Relaxed structures from a DFT study of a free-standing (001) film of 6 cation layers cut from polar orthorhombic (Pca21) ZrO2; polar axis c, at +1.5% biaxial strain, bare, faces named by its polarization as cut

They can include metastable forms, forms that only their symmetry keeps from distorting, and reference structures, such as a clean host or a free molecule. Many lattices were held, and may come from another functional. Learned potentials proposed many of the starting structures, and made any amorphous part.

A bulk crystal (ZrO2), relaxed in r2SCAN+rVV10 with the lattice of the film's plane held:
{"group": "Pca2_1", "cell": {"a": 5.352, "b": 5.138, "c": 5.04}, "sites": [["O", "4a", 0.1347, 0.0661, 0.6041], ["O", "4a", 0.2252, 0.5333, 0.9978], ["Zr", "4a", 0.03, 0.2653, 0.2472]]}

A film (24 O and 12 Zr atoms), relaxed in r2SCAN+rVV10:
36
Lattice="5.1382 0 0 0 5.3522 0 0 0 28.5" pbc="T T F"
O 4.815 1.776 7.005
O 0.31 4.452 7.006
Zr 0.92 0.684 8.05
Zr 4.205 3.36 8.05
O 2.513 1.987 8.83
O 2.613 4.663 8.83
O 0.018 2.153 9.501
O 5.108 4.829 9.501
Zr 3.593 0.756 10.287
Zr 1.533 3.432 10.286
O 2.952 2.482 11.358
O 2.176 5.158 11.359
O 4.727 0.765 12.043
O 0.398 3.442 12.042
Zr 4.077 2.51 13.109
Zr 1.05 5.186 13.109
O 2.53 1.122 13.986
O 2.597 3.798 13.986
O 0.028 1.278 14.513
O 5.1 3.954 14.513
Zr 1.508 2.567 15.39
Zr 3.619 5.243 15.39
O 2.968 1.633 16.456
O 2.161 4.308 16.457
O 0.381 2.594 17.139
O 4.746 5.269 17.14
Zr 4.103 1.642 18.213
Zr 1.025 4.318 18.213
O 2.54 0.243 18.999
O 2.587 2.919 18.999
O 0.044 0.408 19.669
O 5.083 3.084 19.669
Zr 1.637 1.707 20.45
Zr 3.489 4.384 20.45
O 2.878 0.614 21.495
O 2.248 3.29 21.494

A film (24 O and 12 Zr atoms), relaxed in r2SCAN+rVV10:
36
Lattice="5.1382 0 0 0 5.3522 0 0 0 29.2" pbc="T T F"
O 0.804 1.469 6.997
O 3.373 4.145 6.997
Zr 2.152 0.092 7.835
Zr 4.721 2.768 7.835
O 3.239 1.631 8.648
O 0.67 4.307 8.648
O 0.352 2.025 9.729
O 2.921 4.701 9.729
Zr 4.032 0.898 10.577
Zr 1.463 3.574 10.577
O 2.623 2.069 11.446
O 0.054 4.745 11.446
O 5.004 1.81 12.374
O 2.435 4.486 12.374
Zr 0.962 0.33 13.25
Zr 3.531 3.006 13.25
O 2.463 1.49 14.129
O 5.033 4.166 14.129
O 0.097 1.186 15.073
O 2.666 3.862 15.073
Zr 1.599 2.345 15.952
Zr 4.168 5.021 15.953
O 2.698 0.868 16.829
O 0.129 3.544 16.829
O 5.083 0.614 17.752
O 2.514 3.29 17.752
Zr 3.677 1.789 18.622
Zr 1.108 4.465 18.622
O 2.219 0.663 19.471
O 4.788 3.339 19.471
O 4.468 1.057 20.552
O 1.899 3.733 20.552
Zr 0.417 2.595 21.365
Zr 2.986 5.272 21.365
O 1.765 1.218 22.203
O 4.334 3.894 22.203
